Relaxed structures from a DFT study of Mo(NH3)(PF3) adsorbed on Mo/N-terminated β-Mo2N(001)

They can include metastable forms and reference structures, such as a clean host or a free molecule. Learned potentials proposed many of the starting structures, and made any amorphous part.

A slab (F3H3Mo73N37P), relaxed in rev-vdW-DF2 with the first 72 atoms held:
117
Lattice="12.0037 0 0 -3.0009 9.0027 0 0 0 27.5" pbc="T T F"
Mo 1.511 1.5 6
Mo 7.512 1.5 6
Mo -1.49 4.501 6
Mo 4.511 4.501 6
Mo 1.51 7.502 6
Mo 7.512 7.502 6
N 0.01 0 6.094
N 6.012 0 6.094
N 3.011 3.001 6.094
N 9.013 3.001 6.094
N 0.01 6.002 6.094
N 6.012 6.002 6.094
Mo 4.511 1.5 6.189
Mo 10.513 1.5 6.189
Mo 1.511 4.501 6.189
Mo 7.512 4.501 6.189
Mo -1.49 7.502 6.189
Mo 4.511 7.502 6.189
Mo 3.011 0 7.997
Mo 9.013 0 7.997
Mo 0.01 3.001 7.997
Mo 6.012 3.001 7.997
Mo 3.011 6.002 7.997
Mo 9.013 6.002 7.997
N 1.511 1.5 8.091
N 7.512 1.5 8.091
N -1.49 4.501 8.091
N 4.511 4.501 8.091
N 1.51 7.502 8.091
N 7.512 7.502 8.091
Mo 0.01 0 8.185
Mo 6.012 0 8.185
Mo 3.011 3.001 8.185
Mo 9.013 3.001 8.185
Mo 0.01 6.002 8.185
Mo 6.012 6.002 8.185
Mo 4.511 1.5 9.993
Mo 10.513 1.5 9.993
Mo 1.511 4.501 9.993
Mo 7.512 4.501 9.993
Mo -1.49 7.502 9.993
Mo 4.511 7.502 9.993
N 3.011 0 10.088
N 9.013 0 10.088
N 0.01 3.001 10.088
N 6.012 3.001 10.088
N 3.011 6.002 10.088
N 9.013 6.002 10.088
Mo 1.511 1.5 10.182
Mo 7.512 1.5 10.182
Mo -1.49 4.501 10.182
Mo 4.511 4.501 10.182
Mo 1.51 7.502 10.182
Mo 7.512 7.502 10.182
Mo 0.01 0 11.99
Mo 6.012 0 11.99
Mo 3.011 3.001 11.99
Mo 9.013 3.001 11.99
Mo 0.01 6.002 11.99
Mo 6.012 6.002 11.99
N 4.511 1.5 12.084
N 10.513 1.5 12.084
N 1.511 4.501 12.084
N 7.512 4.501 12.084
N -1.49 7.502 12.084
N 4.511 7.502 12.084
Mo 3.011 0 12.178
Mo 9.013 0 12.178
Mo 0.01 3.001 12.178
Mo 6.012 3.001 12.178
Mo 3.011 6.002 12.178
Mo 9.013 6.002 12.178
Mo 1.446 1.555 14.01
N 3.03 2.998 14.036
N 8.995 3 14.025
Mo 10.502 4.501 14.025
N 0.013 0.003 14.083
N 0.032 5.992 14.065
N 6.032 5.998 14.071
Mo 1.501 7.507 14.091
N 3.016 8.985 14.056
Mo 4.552 1.513 14.245
Mo 7.515 1.494 14.163
Mo 4.563 4.443 14.158
Mo 1.46 4.452 14.248
Mo -1.507 7.468 14.229
Mo 7.553 7.512 14.195
Mo 10.486 1.537 14.276
Mo 7.505 4.463 14.271
Mo 4.548 7.522 14.257
Mo 0.053 3.059 15.945
Mo 2.907 0.097 16.032
Mo 3.032 3.043 16.027
Mo 6.023 2.96 15.991
Mo 3.115 5.905 15.955
Mo 9.111 6.094 16.021
Mo 5.977 8.971 15.977
Mo 6.012 0.048 16.075
N 1.469 1.568 16.145
Mo 8.981 2.958 16.143
N 10.493 4.464 16.122
Mo -0.065 6.039 16.136
Mo 5.969 5.986 16.057
N 1.737 7.301 16.184
Mo 8.948 8.912 16.182
N 7.504 1.468 16.34
N 7.415 7.452 16.333
N 4.593 4.407 16.38
P -1.53 7.436 17.681
F 11.412 0.65 17.919
Mo 0.806 7.942 17.854
F 9.122 2.986 18.049
F -2.197 7.349 19.219
H 3.054 0.741 19.781
N 0.418 8.796 19.926
H -0.327 8.264 20.392
H 1.215 8.869 20.563

A slab (F3H3Mo73N37P), relaxed in rev-vdW-DF2 with the first 72 atoms held:
117
Lattice="12.0037 0 0 -3.0009 9.0027 0 0 0 27.5" pbc="T T F"
Mo 1.511 1.5 6
Mo 7.512 1.5 6
Mo -1.49 4.501 6
Mo 4.511 4.501 6
Mo 1.51 7.502 6
Mo 7.512 7.502 6
N 0.01 0 6.094
N 6.012 0 6.094
N 3.011 3.001 6.094
N 9.013 3.001 6.094
N 0.01 6.002 6.094
N 6.012 6.002 6.094
Mo 4.511 1.5 6.189
Mo 10.513 1.5 6.189
Mo 1.511 4.501 6.189
Mo 7.512 4.501 6.189
Mo -1.49 7.502 6.189
Mo 4.511 7.502 6.189
Mo 3.011 0 7.997
Mo 9.013 0 7.997
Mo 0.01 3.001 7.997
Mo 6.012 3.001 7.997
Mo 3.011 6.002 7.997
Mo 9.013 6.002 7.997
N 1.511 1.5 8.091
N 7.512 1.5 8.091
N -1.49 4.501 8.091
N 4.511 4.501 8.091
N 1.51 7.502 8.091
N 7.512 7.502 8.091
Mo 0.01 0 8.185
Mo 6.012 0 8.185
Mo 3.011 3.001 8.185
Mo 9.013 3.001 8.185
Mo 0.01 6.002 8.185
Mo 6.012 6.002 8.185
Mo 4.511 1.5 9.993
Mo 10.513 1.5 9.993
Mo 1.511 4.501 9.993
Mo 7.512 4.501 9.993
Mo -1.49 7.502 9.993
Mo 4.511 7.502 9.993
N 3.011 0 10.088
N 9.013 0 10.088
N 0.01 3.001 10.088
N 6.012 3.001 10.088
N 3.011 6.002 10.088
N 9.013 6.002 10.088
Mo 1.511 1.5 10.182
Mo 7.512 1.5 10.182
Mo -1.49 4.501 10.182
Mo 4.511 4.501 10.182
Mo 1.51 7.502 10.182
Mo 7.512 7.502 10.182
Mo 0.01 0 11.99
Mo 6.012 0 11.99
Mo 3.011 3.001 11.99
Mo 9.013 3.001 11.99
Mo 0.01 6.002 11.99
Mo 6.012 6.002 11.99
N 4.511 1.5 12.084
N 10.513 1.5 12.084
N 1.511 4.501 12.084
N 7.512 4.501 12.084
N -1.49 7.502 12.084
N 4.511 7.502 12.084
Mo 3.011 0 12.178
Mo 9.013 0 12.178
Mo 0.01 3.001 12.178
Mo 6.012 3.001 12.178
Mo 3.011 6.002 12.178
Mo 9.013 6.002 12.178
N 3.007 3.006 14.034
N 9.026 2.99 14.048
N 0.009 6.008 14.03
Mo 1.44 7.569 13.999
N -2.995 8.999 14.046
N 3.015 9.001 14.034
Mo 1.516 1.52 14.063
Mo 7.546 1.46 14.136
Mo -1.454 4.5 14.149
Mo 4.506 4.468 14.125
N 6.022 5.991 14.063
Mo 4.575 7.533 14.236
Mo 7.515 7.49 14.171
Mo 4.501 1.501 14.266
Mo 10.548 1.521 14.269
Mo 1.45 4.475 14.282
Mo 7.514 4.495 14.265
Mo -1.465 7.509 14.284
Mo 6.074 0.01 16.018
Mo 3.023 0.051 15.953
Mo 6.114 2.936 16.042
Mo 8.995 3.011 16.029
Mo 8.97 5.962 15.961
Mo 2.929 6.104 15.974
Mo 6.041 8.944 15.982
Mo 9.002 8.947 16.037
Mo -0.014 2.944 16.069
Mo -0.043 6.008 16.144
Mo 6.014 6.062 16.102
N 1.471 7.581 16.148
N 1.511 1.481 16.164
Mo 3.016 3.109 16.211
N 4.721 4.389 16.242
N 7.635 1.409 16.304
N 10.471 4.505 16.275
N 7.55 7.481 16.396
Mo 3.776 5.371 17.916
F -0.254 2.715 17.984
F 6.1 2.992 17.994
F 0.01 6.166 18.092
P 2.59 3.403 18.45
H 1.681 6.462 19.139
N 2.657 6.501 19.491
H 2.91 7.49 19.582
H 2.666 6.086 20.429

A slab (F3H3Mo73N37P), relaxed in rev-vdW-DF2 with the first 72 atoms held:
117
Lattice="12.0037 0 0 -3.0009 9.0027 0 0 0 27.5" pbc="T T F"
Mo 1.511 1.5 6
Mo 7.512 1.5 6
Mo -1.49 4.501 6
Mo 4.511 4.501 6
Mo 1.51 7.502 6
Mo 7.512 7.502 6
N 0.01 0 6.094
N 6.012 0 6.094
N 3.011 3.001 6.094
N 9.013 3.001 6.094
N 0.01 6.002 6.094
N 6.012 6.002 6.094
Mo 4.511 1.5 6.189
Mo 10.513 1.5 6.189
Mo 1.511 4.501 6.189
Mo 7.512 4.501 6.189
Mo -1.49 7.502 6.189
Mo 4.511 7.502 6.189
Mo 3.011 0 7.997
Mo 9.013 0 7.997
Mo 0.01 3.001 7.997
Mo 6.012 3.001 7.997
Mo 3.011 6.002 7.997
Mo 9.013 6.002 7.997
N 1.511 1.5 8.091
N 7.512 1.5 8.091
N -1.49 4.501 8.091
N 4.511 4.501 8.091
N 1.51 7.502 8.091
N 7.512 7.502 8.091
Mo 0.01 0 8.185
Mo 6.012 0 8.185
Mo 3.011 3.001 8.185
Mo 9.013 3.001 8.185
Mo 0.01 6.002 8.185
Mo 6.012 6.002 8.185
Mo 4.511 1.5 9.993
Mo 10.513 1.5 9.993
Mo 1.511 4.501 9.993
Mo 7.512 4.501 9.993
Mo -1.49 7.502 9.993
Mo 4.511 7.502 9.993
N 3.011 0 10.088
N 9.013 0 10.088
N 0.01 3.001 10.088
N 6.012 3.001 10.088
N 3.011 6.002 10.088
N 9.013 6.002 10.088
Mo 1.511 1.5 10.182
Mo 7.512 1.5 10.182
Mo -1.49 4.501 10.182
Mo 4.511 4.501 10.182
Mo 1.51 7.502 10.182
Mo 7.512 7.502 10.182
Mo 0.01 0 11.99
Mo 6.012 0 11.99
Mo 3.011 3.001 11.99
Mo 9.013 3.001 11.99
Mo 0.01 6.002 11.99
Mo 6.012 6.002 11.99
N 4.511 1.5 12.084
N 10.513 1.5 12.084
N 1.511 4.501 12.084
N 7.512 4.501 12.084
N -1.49 7.502 12.084
N 4.511 7.502 12.084
Mo 3.011 0 12.178
Mo 9.013 0 12.178
Mo 0.01 3.001 12.178
Mo 6.012 3.001 12.178
Mo 3.011 6.002 12.178
Mo 9.013 6.002 12.178
N 6.019 6.002 14.044
N 11.991 0.034 14.058
N 3.016 3 14.068
N 9.006 3.006 14.057
Mo 4.566 4.427 14.094
N 0 6.002 14.061
N 3.017 8.991 14.059
Mo 1.523 1.521 14.168
Mo 7.526 1.471 14.153
Mo -1.461 4.457 14.162
Mo 7.478 4.479 14.248
Mo 1.516 7.46 14.193
Mo 7.513 7.509 14.151
Mo -1.501 7.579 14.224
Mo 4.587 7.578 14.217
Mo 4.516 1.497 14.255
Mo 10.485 1.5 14.262
Mo 1.465 4.497 14.275
Mo 9.022 0.001 15.993
Mo 6.033 2.977 15.987
Mo 3.184 5.999 15.992
Mo 6.014 6.022 16.04
Mo 8.991 6.016 15.971
Mo 0.032 8.967 16.003
Mo 11.998 0.006 16.053
Mo 8.943 2.998 16.052
Mo 0.048 3.075 16.079
Mo 2.902 3.083 16.091
Mo -0.28 6.024 16.094
Mo 2.953 8.986 16.055
N 4.603 4.435 16.25
N 7.497 1.433 16.333
N 1.522 1.457 16.296
N 10.387 4.438 16.339
N 1.492 7.399 16.337
N 7.51 7.508 16.33
Mo 1.566 5.222 17.611
P 1.662 3.355 18.949
F 2.884 2.304 19.035
F 0.505 2.244 19.05
H 1.43 7.49 19.145
N 1.71 6.538 19.412
H 2.682 6.581 19.734
H 1.133 6.24 20.204
F 1.666 3.66 20.548

A slab (F3H3Mo73N37P), relaxed in rev-vdW-DF2 with the first 72 atoms held:
117
Lattice="12.0037 0 0 -3.0009 9.0027 0 0 0 27.5" pbc="T T F"
Mo 1.511 1.5 6
Mo 7.512 1.5 6
Mo -1.49 4.501 6
Mo 4.511 4.501 6
Mo 1.51 7.502 6
Mo 7.512 7.502 6
N 0.01 0 6.094
N 6.012 0 6.094
N 3.011 3.001 6.094
N 9.013 3.001 6.094
N 0.01 6.002 6.094
N 6.012 6.002 6.094
Mo 4.511 1.5 6.189
Mo 10.513 1.5 6.189
Mo 1.511 4.501 6.189
Mo 7.512 4.501 6.189
Mo -1.49 7.502 6.189
Mo 4.511 7.502 6.189
Mo 3.011 0 7.997
Mo 9.013 0 7.997
Mo 0.01 3.001 7.997
Mo 6.012 3.001 7.997
Mo 3.011 6.002 7.997
Mo 9.013 6.002 7.997
N 1.511 1.5 8.091
N 7.512 1.5 8.091
N -1.49 4.501 8.091
N 4.511 4.501 8.091
N 1.51 7.502 8.091
N 7.512 7.502 8.091
Mo 0.01 0 8.185
Mo 6.012 0 8.185
Mo 3.011 3.001 8.185
Mo 9.013 3.001 8.185
Mo 0.01 6.002 8.185
Mo 6.012 6.002 8.185
Mo 4.511 1.5 9.993
Mo 10.513 1.5 9.993
Mo 1.511 4.501 9.993
Mo 7.512 4.501 9.993
Mo -1.49 7.502 9.993
Mo 4.511 7.502 9.993
N 3.011 0 10.088
N 9.013 0 10.088
N 0.01 3.001 10.088
N 6.012 3.001 10.088
N 3.011 6.002 10.088
N 9.013 6.002 10.088
Mo 1.511 1.5 10.182
Mo 7.512 1.5 10.182
Mo -1.49 4.501 10.182
Mo 4.511 4.501 10.182
Mo 1.51 7.502 10.182
Mo 7.512 7.502 10.182
Mo 0.01 0 11.99
Mo 6.012 0 11.99
Mo 3.011 3.001 11.99
Mo 9.013 3.001 11.99
Mo 0.01 6.002 11.99
Mo 6.012 6.002 11.99
N 4.511 1.5 12.084
N 10.513 1.5 12.084
N 1.511 4.501 12.084
N 7.512 4.501 12.084
N -1.49 7.502 12.084
N 4.511 7.502 12.084
Mo 3.011 0 12.178
Mo 9.013 0 12.178
Mo 0.01 3.001 12.178
Mo 6.012 3.001 12.178
Mo 3.011 6.002 12.178
Mo 9.013 6.002 12.178
N 6.008 0.005 14.034
N 3.01 3.007 14.03
Mo 4.441 4.568 13.998
N 0.006 5.998 14.046
N 6.016 6 14.033
N -2.978 8.992 14.048
Mo 1.548 1.499 14.149
Mo 7.507 1.466 14.127
N 9.023 2.99 14.063
Mo 1.517 7.522 14.063
Mo 7.546 7.462 14.136
Mo -1.488 4.489 14.171
Mo 7.575 4.532 14.236
Mo 4.451 1.474 14.282
Mo 10.515 1.494 14.264
Mo 1.535 4.509 14.284
Mo -1.455 7.522 14.269
Mo 4.501 7.503 14.265
Mo 11.996 0.01 16.029
Mo -0.033 2.961 15.961
Mo 5.929 3.103 15.972
Mo 0 5.947 16.037
Mo 9.042 5.943 15.982
Mo 6.074 6.012 16.018
Mo 3.023 6.052 15.953
Mo 6.113 8.937 16.044
Mo 2.958 3.007 16.145
Mo 9.016 3.061 16.102
N 4.472 4.581 16.147
Mo -0.014 8.946 16.069
Mo 6.018 0.109 16.21
N 7.723 1.388 16.245
N 1.511 7.483 16.164
N 1.469 1.504 16.275
N 7.635 7.411 16.304
N -1.453 4.481 16.395
Mo 6.774 2.372 17.916
F -0.258 8.711 17.984
F 6.097 8.989 17.996
F 3.011 3.167 18.092
P 5.582 0.409 18.448
H 4.684 3.477 19.142
N 5.664 3.522 19.483
H 5.917 4.513 19.553
H 5.681 3.127 20.429

A slab (F3H3Mo73N37P), relaxed in rev-vdW-DF2 with the first 72 atoms held:
117
Lattice="12.0037 0 0 -3.0009 9.0027 0 0 0 27.5" pbc="T T F"
Mo 1.511 1.5 6
Mo 7.512 1.5 6
Mo -1.49 4.501 6
Mo 4.511 4.501 6
Mo 1.51 7.502 6
Mo 7.512 7.502 6
N 0.01 0 6.094
N 6.012 0 6.094
N 3.011 3.001 6.094
N 9.013 3.001 6.094
N 0.01 6.002 6.094
N 6.012 6.002 6.094
Mo 4.511 1.5 6.189
Mo 10.513 1.5 6.189
Mo 1.511 4.501 6.189
Mo 7.512 4.501 6.189
Mo -1.49 7.502 6.189
Mo 4.511 7.502 6.189
Mo 3.011 0 7.997
Mo 9.013 0 7.997
Mo 0.01 3.001 7.997
Mo 6.012 3.001 7.997
Mo 3.011 6.002 7.997
Mo 9.013 6.002 7.997
N 1.511 1.5 8.091
N 7.512 1.5 8.091
N -1.49 4.501 8.091
N 4.511 4.501 8.091
N 1.51 7.502 8.091
N 7.512 7.502 8.091
Mo 0.01 0 8.185
Mo 6.012 0 8.185
Mo 3.011 3.001 8.185
Mo 9.013 3.001 8.185
Mo 0.01 6.002 8.185
Mo 6.012 6.002 8.185
Mo 4.511 1.5 9.993
Mo 10.513 1.5 9.993
Mo 1.511 4.501 9.993
Mo 7.512 4.501 9.993
Mo -1.49 7.502 9.993
Mo 4.511 7.502 9.993
N 3.011 0 10.088
N 9.013 0 10.088
N 0.01 3.001 10.088
N 6.012 3.001 10.088
N 3.011 6.002 10.088
N 9.013 6.002 10.088
Mo 1.511 1.5 10.182
Mo 7.512 1.5 10.182
Mo -1.49 4.501 10.182
Mo 4.511 4.501 10.182
Mo 1.51 7.502 10.182
Mo 7.512 7.502 10.182
Mo 0.01 0 11.99
Mo 6.012 0 11.99
Mo 3.011 3.001 11.99
Mo 9.013 3.001 11.99
Mo 0.01 6.002 11.99
Mo 6.012 6.002 11.99
N 4.511 1.5 12.084
N 10.513 1.5 12.084
N 1.511 4.501 12.084
N 7.512 4.501 12.084
N -1.49 7.502 12.084
N 4.511 7.502 12.084
Mo 3.011 0 12.178
Mo 9.013 0 12.178
Mo 0.01 3.001 12.178
Mo 6.012 3.001 12.178
Mo 3.011 6.002 12.178
Mo 9.013 6.002 12.178
N -0.002 0.018 14.05
Mo 1.534 1.492 14.121
N 3.022 2.998 14.063
N 9.013 3.004 14.051
Mo -1.501 4.529 14.098
Mo 4.521 4.476 14.139
N 0.006 6.013 14.056
N 6.021 6.001 14.055
Mo 1.493 7.494 14.147
N 3.027 8.995 14.052
Mo 4.517 1.486 14.25
Mo 7.529 1.492 14.166
Mo 1.525 4.518 14.246
Mo -1.492 7.518 14.248
Mo 4.548 7.532 14.247
Mo 7.497 7.514 14.16
Mo 10.475 1.47 14.252
Mo 7.516 4.506 14.261
Mo 3.03 0.007 15.981
Mo 6.001 0.01 16.045
Mo 9.01 0.002 15.993
Mo 0.038 3.031 16.041
Mo 6.011 3.005 15.986
Mo 8.974 2.985 16.049
Mo 3.045 6.01 16.02
Mo 9.008 6.01 15.971
Mo 9.012 8.966 16.042
Mo 2.938 3.047 16.11
Mo 0.072 5.936 16.132
Mo 6.013 6.002 16.051
N 1.512 1.431 16.245
N 10.427 4.512 16.208
N 7.504 1.479 16.343
N 4.549 4.483 16.284
N 1.518 7.533 16.299
N 7.488 7.51 16.339
Mo 1.381 4.482 17.743
P 0.034 3.123 19.044
F 10.422 3.144 19.013
F 0.168 1.521 19.163
H 1.671 6.599 19.504
N 1.945 5.62 19.644
H 2.961 5.613 19.779
H 1.5 5.279 20.502
F 0.095 3.346 20.669
